Relaxed structures: amorphous Sb55Ge8S37

A learned potential made each cell by melting and quenching, and DFT then relaxed it at 0 K.

A cell of the glass, with its volume free (Ge8S36Sb54), relaxed in r2SCAN+rVV10:
98
Lattice="14.2422 0 0 0 14.2422 0 0 0 14.2422" pbc="T T T"
S 4.591 9.734 0.11
Sb 11.528 5.7 0.41
Sb 5.417 12.045 0.409
S 1.035 10.788 0.467
Sb 4.626 1.575 0.766
Sb 12.029 9.497 1.089
S 6.102 7.011 1.167
Sb 1.788 1.105 1.264
S 9.945 8.222 1.266
Sb 2.83 5.562 1.452
S 13.25 7.245 1.644
Sb 12.82 13.382 1.736
Sb 8.404 0.117 1.841
Sb 9.966 2.571 1.842
Sb 0.628 3.727 1.859
S 7.344 10.513 1.965
Sb 5.334 9.085 2.388
Sb 7.744 5.842 2.543
Ge 1.809 11.215 2.52
S 3.906 12.021 2.701
Sb 10.287 12.328 2.694
Sb 12.482 1.7 2.886
Sb 4.063 3.585 3.188
S 6.504 3.847 3.293
S 1.878 9.115 3.391
Ge 12.782 7.175 3.94
Sb 2.216 0.503 4.039
S 10.778 6.204 4.002
Sb 0.184 12.711 4.088
S 7.404 7.375 4.436
S 0.122 5.831 4.717
S 12.729 9.271 4.666
Sb 5.859 0.119 5.076
S 5.935 10.383 5.331
Ge 9.353 7.146 5.519
Sb 0.78 9.697 5.512
Sb 10.523 12.589 5.502
Sb 12.016 0.99 5.574
Sb 3.745 7.011 5.597
Sb 4.193 12.071 5.769
Sb 3.249 4.189 5.934
Sb 0.554 2.063 5.977
S 11.296 3.279 6.099
Sb 8.851 3.344 6.217
S 9.705 9.224 6.23
Sb 1.014 7.07 6.703
Sb 8.066 13.43 6.657
S 5.358 3.614 7.027
S 9.12 5.649 7.15
Ge 5.237 1.373 7.4
Sb 1.017 13.872 7.438
Sb 6.968 10.832 7.51
S 4.931 7.386 7.65
S 4.924 12.035 8.202
S 11.944 7.302 8.334
S 9.022 2.467 8.532
Sb 10.428 9.165 8.712
Sb 12.889 0.7 8.782
Sb 13.793 3.46 8.76
Sb 12.706 11.045 8.785
Sb 3.189 0.586 9.031
S 2.333 8.926 9.078
Sb 7.213 0.949 9.236
Sb 3.187 6.392 9.324
Sb 6.929 5.41 9.582
Sb 2.25 3.207 9.689
Sb 13.455 6.473 10.19
S 5.861 8.915 10.494
Sb 0.322 9.28 10.617
S 9.746 12.755 10.558
Sb 5.994 3.059 10.905
Sb 3.768 10.097 10.881
S 10.789 4.536 10.969
S 13.086 0.292 11.18
Ge 8.953 5.807 11.284
S 0.746 11.76 11.285
Sb 5.164 6.768 11.438
Sb 12.239 12.193 11.389
Sb 10.013 2.28 11.588
S 9.855 7.887 11.564
S 1.684 6.192 11.653
Sb 4.392 0.605 12.243
Sb 1.995 2.238 12.372
Ge 11.865 7.12 12.351
S 6.772 11.482 12.38
Ge 8.741 12.431 12.472
Sb 2.148 8.345 12.775
S 12.743 9.112 13.001
S 3.517 12.591 12.957
Sb 7.784 3.061 13.233
S 8.302 5.441 13.41
Ge 1.143 12.769 13.412
Sb 3.976 4.022 13.512
Sb 13.597 3.986 13.526
S 8.684 0.122 13.6
Sb 11.724 1.777 13.849
S 9.924 11.054 13.792
Sb 8.149 9.354 14.097

A cell of the glass, with its volume free (Ge8S38Sb56), relaxed in r2SCAN+rVV10:
102
Lattice="14.4153 0 0 0 14.4153 0 0 0 14.4153" pbc="T T T"
S 1.296 7.464 0.11
Ge 14.04 8.917 0.051
S 11.999 8.025 0.42
Ge 7.154 11.014 0.446
Sb 3.039 9.331 0.466
S 4.959 11.661 0.691
S 9.169 1.52 0.872
Sb 13.686 0.77 1.084
Sb 7.555 8.455 1.196
S 14.387 10.712 1.318
S 13.156 4.958 1.556
S 8.357 12.527 1.622
Sb 11.894 10.793 1.822
Sb 11.195 2.27 1.923
Sb 3.028 2.676 1.889
S 4.21 8.235 2.312
Sb 6.603 2.124 2.538
Sb 11.871 6.756 2.609
S 9.421 9.231 2.561
Sb 5.046 4.616 2.747
S 11.94 13.093 2.71
Sb 9.374 5.127 2.84
Sb 4.276 0.502 3.276
Sb 0.955 3.628 3.632
Sb 1.51 12.379 3.879
Sb 7.258 6.762 4.117
S 12.217 9.859 4.137
S 1.088 8.337 4.234
Ge 3.194 8.98 4.169
Sb 0.011 1.104 4.518
Sb 10.404 1.131 4.503
S 3.564 11.143 4.503
Sb 10.753 12.664 4.809
Ge 7.809 1.864 4.974
S 7.121 10.802 4.963
Sb 8.817 8.958 5.182
Sb 14.332 10.348 5.295
Sb 4.865 3.772 5.439
Sb 10.301 5.48 5.54
S 12.593 4.474 5.592
S 4.5 8.025 5.714
Ge 3.982 0.831 5.931
Sb 2.256 4.955 5.852
S 12.912 12.914 5.994
Sb 1.68 13.868 6.345
Sb 6.519 14.289 6.319
Sb 12.451 2.118 6.394
Sb 6.602 5.681 6.707
Sb 8.606 3.614 6.897
Ge 6.79 10.621 7.164
Sb 2.845 7.894 7.562
S 7.631 8.647 7.574
Sb 1.012 3.062 7.655
Sb 13.404 7.054 7.676
S 11.096 10.31 7.697
Sb 2.601 10.758 7.998
S 10.849 14.158 8.135
Sb 3.738 2.347 8.22
S 4.994 11.43 8.234
S 7.008 1.253 8.314
S 8.074 12.126 8.323
Sb 12.478 12.316 8.398
Sb 10.787 6.893 8.988
S 14.209 9.052 8.98
Ge 9.542 10.737 9.244
Sb 10.984 4.021 9.441
Sb 0.509 5.284 9.418
S 3.564 0.196 9.465
Sb 4.784 8.01 9.687
Sb 5.957 14.413 10.133
Sb 14.368 0.536 10.178
S 6.19 4.427 10.245
Sb 9.905 14.197 10.426
S 8.647 9.105 10.451
Sb 3.93 5.405 10.635
S 13.165 4.092 10.686
Sb 2.983 10.027 10.821
S 10.826 11.877 10.758
Sb 0.697 8.25 11.127
S 11.573 7.345 11.278
Ge 9.521 4.327 11.721
Sb 12.09 1.172 11.824
S 8.49 2.287 11.811
Sb 7.512 6.171 11.785
Sb 1.867 1.982 11.865
Sb 6.022 2.349 11.929
Sb 0.669 12.744 11.978
Sb 10.246 9.22 12.344
S 13.713 9.82 12.454
S 7.72 11.465 12.781
Sb 4.897 12.856 12.928
Sb 12.995 5.215 13.448
S 4.727 8.309 13.391
Sb 12.654 13.342 13.507
S 10.708 4.288 13.635
Sb 4.196 5.894 13.568
S 8.929 7.568 13.702
S 6.336 0.275 13.843
S 6.523 5.157 13.804
Sb 2.395 14.246 13.772
Sb 8.758 13.742 13.946
Sb 0.391 3.026 14.051

A cell of the glass, with its volume free (Ge8S36Sb54), relaxed in r2SCAN+rVV10:
98
Lattice="14.1556 0 0 0 14.1556 0 0 0 14.1556" pbc="T T T"
S 10.15 13.513 0.02
S 6.974 0.954 0.216
S 9.12 9.324 0.216
Sb 4.562 1.226 0.743
S 12.463 10.777 0.832
Sb 11.595 1.101 1.142
S 8.678 5.761 1.637
S 0.89 8.567 1.551
Ge 8.151 7.926 1.718
S 1.677 12.3 1.746
Sb 5.367 3.867 1.801
Sb 2.867 5.372 1.835
S 5.97 8.357 1.845
Sb 1.737 2.755 1.958
S 11.676 7.314 1.968
Ge 13.025 9.111 2.212
Sb 8.106 14.108 2.212
Sb 3.31 10.544 2.34
S 9.621 1.861 2.471
Ge 4.673 0.094 3.174
Sb 11.014 11.735 3.173
Sb 13.402 3.361 3.274
Sb 13.032 13.809 3.254
S 5.057 12.033 3.373
S 9.081 8.699 3.576
S 6.614 0.871 3.995
Sb 0.196 6.003 4.049
S 12.561 10.012 4.213
Sb 10.393 4.639 4.553
S 6.555 6.188 4.612
Sb 1.717 9.543 4.605
Sb 2.604 0.867 4.699
Sb 3.706 3.543 4.804
Sb 7.032 8.539 4.973
S 9.815 12.753 5.223
Ge 11.492 0.071 5.464
S 3.409 7.923 5.47
Sb 11.999 6.793 5.651
Sb 14.124 2.312 5.911
S 2.155 11.526 6.001
Sb 1.507 4.755 6.292
Sb 8.189 5.446 6.345
Sb 7.778 2.303 6.646
Sb 11.25 2.656 6.554
S 8.784 7.867 6.736
Sb 5.131 12.627 6.806
S 3.636 0.423 6.966
S 12.944 13.359 7.097
Sb 5.046 3.083 7.413
S 10.9 10.398 7.391
S 0.159 8.669 7.523
Sb 3.961 8.641 7.768
Sb 7.532 13.932 7.931
Sb 12.361 5.079 7.983
S 5.468 5.476 8.008
Sb 1.757 10.487 8.205
S 7.405 10.516 8.228
Ge 11.644 12.184 8.531
Sb 12.233 8.946 8.861
Sb 2.308 6.675 9.118
S 4.336 12.195 9.142
Sb 9.131 2.773 9.189
Sb 13.449 1.596 9.259
Sb 7.671 8.286 9.274
Sb 9.937 5.558 9.448
Sb 2.79 3.191 9.465
S 12.999 11.029 10.003
Ge 6.173 11.173 10.006
Sb 5.953 0.7 10.261
Sb 9.997 13.453 10.261
Sb 4.508 5.311 10.39
Sb 14.136 4.216 10.48
Sb 1.016 13.788 10.548
S 5.564 9.115 10.692
S 7.259 2.745 10.844
S 9.296 9.5 10.776
Ge 11.486 4.245 11.298
Sb 11.558 1.476 11.395
Sb 2.77 9.393 11.46
Sb 0.808 7.186 11.626
Sb 2.774 1.553 11.847
Sb 7.161 12.731 11.927
S 8.091 6.528 12.144
S 11.782 7.853 12.295
S 3.038 11.802 12.416
Sb 11.293 12.014 12.438
Ge 9.587 8.136 12.532
Sb 2.516 5.318 13.031
Sb 13.664 13.609 12.981
Sb 0.684 3.068 13.227
S 3.653 8.291 13.434
Sb 5.973 9.12 13.523
S 11.339 4.528 13.576
S 5.737 4.63 13.63
Sb 8.193 4.55 13.685
Sb 5.049 11.962 13.79
Sb 0.657 11.061 14.017
Sb 12.824 6.472 14.081

A cell of the glass, with its volume free (Ge8S38Sb56), relaxed in r2SCAN+rVV10:
102
Lattice="14.2936 0 0 0 14.2936 0 0 0 14.2936" pbc="T T T"
Sb 11.956 0.829 0.032
S 5.621 12.995 0.002
S 2.179 11.509 0.323
Sb 9.302 13.996 0.352
Sb 9.255 6.574 0.979
Sb 2.356 8.405 0.991
S 4.774 9.38 1.018
S 2.808 5.926 1.094
Sb 3.984 2.187 1.192
Sb 6.401 6.02 1.187
S 8.714 10.307 1.242
Sb 1.032 1.968 1.523
Sb 12.663 8.522 1.772
Sb 10.681 4.263 1.913
S 7.929 2.097 2.038
Sb 13.604 12.123 2.204
Sb 13.138 5.733 2.347
Sb 9.742 8.748 2.78
Sb 4.659 14.211 2.888
Sb 1.438 13.85 3.102
S 4.366 3.586 3.249
Ge 2.703 5.143 3.204
S 11.468 12.846 3.155
Ge 7.202 0.53 3.542
Sb 7.201 3.908 3.732
Sb 14.264 9.777 3.829
Sb 8.434 12.301 3.838
Sb 0.633 3.561 3.921
S 6.984 8.354 3.887
S 3.372 6.943 4.371
S 4.453 10.548 4.419
S 10.678 1.533 4.507
S 9.189 5.387 4.635
Ge 6.644 10.449 4.836
Sb 12.043 6.328 5.129
Sb 4.282 1.508 5.344
S 7.3 2.005 5.338
Sb 1.321 1.164 5.457
Sb 11.766 13.785 5.452
Sb 7.898 7.147 5.909
Sb 3.582 12.383 5.866
S 10.397 9.066 5.958
S 12.326 4.064 6.088
Sb 12.719 10.692 6.148
S 6.142 5.245 6.213
Ge 4.065 6.089 6.332
Sb 0.219 6.773 6.422
Sb 10.153 2.887 6.505
Sb 9.156 13.04 6.502
S 5.442 13.791 6.452
S 0.573 12.026 6.784
S 2.817 4.402 7.01
S 6.98 9.97 7.037
Sb 2.445 9.35 7.115
Ge 9.191 10.438 7.288
S 4.246 7.748 7.779
S 3.899 11.151 7.974
S 11.335 1.343 8.147
Sb 13.189 8.767 8.286
Sb 13.943 4.758 8.382
Sb 9.729 6.482 8.525
Sb 0.087 1.532 8.551
Sb 5.437 2.311 8.742
S 2.568 1.099 8.829
Sb 0.055 12.847 9.044
S 1.151 9.212 9.21
S 7.625 3.359 9.267
Sb 3.715 4.543 9.501
S 8.376 14.145 9.495
Sb 9.562 9.138 9.706
Sb 7.218 5.743 9.804
Sb 12.17 11.165 9.859
Sb 11.538 4.854 10.033
Sb 9.979 1.521 10.338
S 0.86 5.884 10.361
S 7.261 9.146 10.442
Sb 2.366 11.952 10.61
Ge 3.162 0.242 10.862
S 13.904 2.345 10.88
S 5.279 1.154 10.991
Sb 13.123 6.656 11.646
Sb 7.173 13.48 11.568
Sb 12.019 14.098 11.622
Sb 1.689 3.536 11.659
Sb 4.28 7.804 11.743
S 4.638 10.556 11.89
S 8.179 5.546 12.061
Sb 13.654 10.09 12.1
S 4.437 5.107 12.218
Sb 9.915 12.283 12.398
S 2.322 1.166 12.697
S 8.143 1.06 12.891
S 2.108 8.037 12.884
Sb 10.131 8.022 12.874
Sb 0.652 12.605 12.876
Sb 7.815 9.756 12.976
Sb 6.442 4.157 13.239
Sb 11.205 3.452 13.483
Sb 13.783 4.706 13.751
Ge 5.953 8.039 13.81
Ge 4.331 11.32 13.939
Sb 11.489 10.403 13.961

A cell of the glass, with its volume free (Ge8S36Sb54), relaxed in r2SCAN+rVV10:
98
Lattice="14.2468 0 0 0 14.2468 0 0 0 14.2468" pbc="T T T"
Sb 1.515 1.925 0.283
Sb 10.196 8.505 0.281
S 6.872 10.768 0.304
S 10.703 1.785 0.407
Sb 1.412 5.613 0.514
Sb 3.546 11.446 0.949
Sb 13.742 7.748 1.113
Sb 10.847 3.919 1.708
S 4.779 13.39 1.762
S 13.339 3.542 1.966
S 1.374 12.142 1.962
Sb 9.968 10.773 2.067
Sb 7.015 12.357 2.174
Ge 10.472 0.468 2.345
S 6.504 4.912 2.408
S 5.501 8.362 2.547
S 12.854 0.011 2.74
S 12.372 10.711 2.714
Sb 5.638 2.656 2.785
Sb 2.087 1.065 3.048
Sb 9.174 6.811 3.264
S 11.585 6.403 3.392
S 3.31 3.217 3.529
Sb 0.525 8.816 3.623
Sb 13.735 2.122 3.94
S 10.374 2.369 3.857
Sb 5.019 6.321 3.863
S 2.011 6.927 4.131
Sb 6.366 10.094 4.135
Sb 12.868 12.394 4.435
Sb 9.184 9.425 4.485
Sb 8.373 0.971 4.706
Sb 0.757 5.015 5.036
S 6.579 2.627 5.104
Sb 12.411 7.996 5.226
S 4.132 13.126 5.336
S 10.664 12.752 5.422
Sb 8.789 5.354 5.752
Sb 6.62 7.119 6.186
Sb 3.631 9.396 6.315
Sb 6.313 13.494 6.338
S 13.527 6.247 6.521
S 1.58 1.039 6.743
Sb 3.543 2.585 6.948
Sb 1.301 11.01 6.945
S 2.13 4.614 7.015
Ge 2.643 13.307 7.045
S 7.233 11.371 7.08
S 11.288 2.472 7.181
S 10.305 6.579 7.286
Sb 9.005 1.746 7.544
Ge 11.322 12.372 7.638
S 13.281 13.523 7.633
Sb 5.473 5.183 7.947
Sb 9.375 8.746 8.107
Sb 12.025 9.893 8.239
Sb 2.119 7.837 8.256
Sb 5.683 9.818 8.288
S 5.733 0.301 8.448
Sb 8.011 4.39 9.153
Ge 3.842 13.498 9.196
Sb 9.526 13.612 9.233
S 3.653 2.972 9.491
Sb 11.686 3.19 9.481
Sb 1.566 10.291 9.743
Sb 4.412 7.116 9.803
S 13.122 7.17 9.969
Sb 0.15 5.029 10.13
Sb 13.824 13.55 10.066
S 0.659 1.518 10.23
Sb 4.256 11.165 10.398
Ge 2.862 1.141 10.598
Ge 9.374 7.967 10.75
Sb 6.605 2.523 10.806
Sb 11.412 0.652 10.942
Sb 2.892 5.262 11.367
Sb 9.892 5.387 11.381
S 7.282 8.275 11.608
S 8.803 2.125 11.891
Ge 12.817 7.983 12.036
Sb 10.836 9.798 11.999
S 6.478 13.638 12.288
Sb 5.757 4.711 12.504
Sb 7.973 11.718 12.48
Sb 13.969 4.121 12.827
Sb 0.711 9.215 13.147
S 2.645 12.445 13.068
Sb 3.916 0.987 13.21
S 2.787 6.966 13.206
S 13.415 11.228 13.308
Sb 11.854 5.899 13.537
S 9.635 13.127 13.622
S 14.009 0.355 13.807
Sb 8.038 0.767 13.797
Sb 8.35 4.99 13.764
Sb 7.431 7.727 14.005
S 4.539 3.295 14.125
Ge 0.646 12.627 14.137

A cell of the glass, with its volume free (Ge8S38Sb56), relaxed in r2SCAN+rVV10:
102
Lattice="14.2667 0 0 0 14.2667 0 0 0 14.2667" pbc="T T T"
Sb 6.345 0.103 0.082
Sb 0.883 1.605 0.1
Sb 14.235 5.19 0.09
Sb 10.131 6.449 0.059
S 12.117 0.307 0.47
Sb 9.561 11.784 0.723
Sb 2.296 8.566 0.751
Sb 3.571 12.61 1.193
Sb 4.203 5.249 1.327
Sb 13.812 7.83 1.269
S 13.9 11.706 1.327
Sb 7.017 4.338 1.378
Ge 10.83 1.71 1.77
Sb 8.583 14.189 1.95
Ge 12.325 3.908 2.23
Sb 7.43 10.42 2.164
Sb 5.467 7.714 2.315
Ge 12.859 13.4 2.253
S 7.534 6.403 2.69
Sb 2.053 10.655 2.696
S 10.552 5.009 3.185
S 13.959 0.612 3.537
Sb 11.197 10.05 3.525
Sb 1.721 2.791 3.637
Sb 6.581 12.801 3.607
S 3.609 4.618 3.688
S 14.06 4.703 3.722
Sb 10.925 12.846 3.986
S 3.856 1.025 4.073
Ge 2.596 6.888 4.07
Sb 6.708 3.156 4.538
S 4.709 7.639 4.707
Sb 8.629 9.374 4.654
Sb 4.196 10.827 4.695
S 8.905 2.022 4.798
Sb 2.485 13.3 4.794
Ge 10.183 3.81 5.012
Sb 13.455 9.375 5.215
S 0.058 11.741 5.408
S 12.073 6.885 5.778
Sb 8.309 11.997 5.788
Sb 13.001 13.822 5.81
Sb 5.539 0.954 5.949
S 1.353 2.708 6.016
S 11.918 2.869 6.027
Sb 13.845 4.62 6.24
S 1.616 6.693 6.22
S 8.921 5.165 6.316
Sb 5.433 5.018 6.601
Sb 2.229 10.298 6.812
Ge 10.532 6.406 7.27
Sb 6.028 11.651 7.502
Sb 2.929 12.979 7.745
Sb 4.182 2.705 7.83
Sb 10.629 10.383 8.009
S 7.805 0.988 8.135
S 9.332 8.049 8.123
Sb 13.137 8.911 8.069
S 11.69 12.808 8.123
Sb 3.133 6.265 8.185
Sb 6.131 8.804 8.165
S 0.725 14.085 8.327
S 3.582 8.823 8.617
Sb 10.455 2.983 8.668
S 11.487 5.252 8.932
Sb 7.094 5.327 8.977
S 12.529 1.836 9.305
Ge 13.548 12.688 9.326
S 0.133 10.625 9.432
Sb 7.658 13.076 9.489
Sb 6.458 2.487 9.615
Sb 0.877 5.113 9.816
Sb 2.17 2.449 10.255
S 5.08 5.899 10.433
S 6.724 9.32 10.499
S 10.277 10.552 10.454
S 5.677 13.912 10.688
S 9.409 3.525 10.982
Sb 4.072 12.008 10.958
Sb 9.953 8.169 11.066
Sb 12.858 7.621 11.166
S 13.075 13.131 11.476
Sb 12.166 1.166 11.659
S 2.588 13.754 11.676
Sb 4.969 8.134 11.791
S 9.7 0.019 11.883
S 0.322 2.351 12.11
Sb 3.835 3.747 12.33
Sb 1.952 5.987 12.335
Ge 9.031 1.98 12.55
Sb 12.04 5.204 12.468
Sb 1.534 10.026 12.65
Sb 7.575 12.243 12.895
Sb 7.655 5.528 13.036
S 6.861 2.124 13.062
Sb 13.036 9.507 13.31
S 10.017 8.772 13.523
Sb 5.011 10.94 13.558
S 6.479 7.599 13.653
Sb 1.29 12.812 13.663
S 3.23 2.217 14.24
S 10.103 3.018 14.259
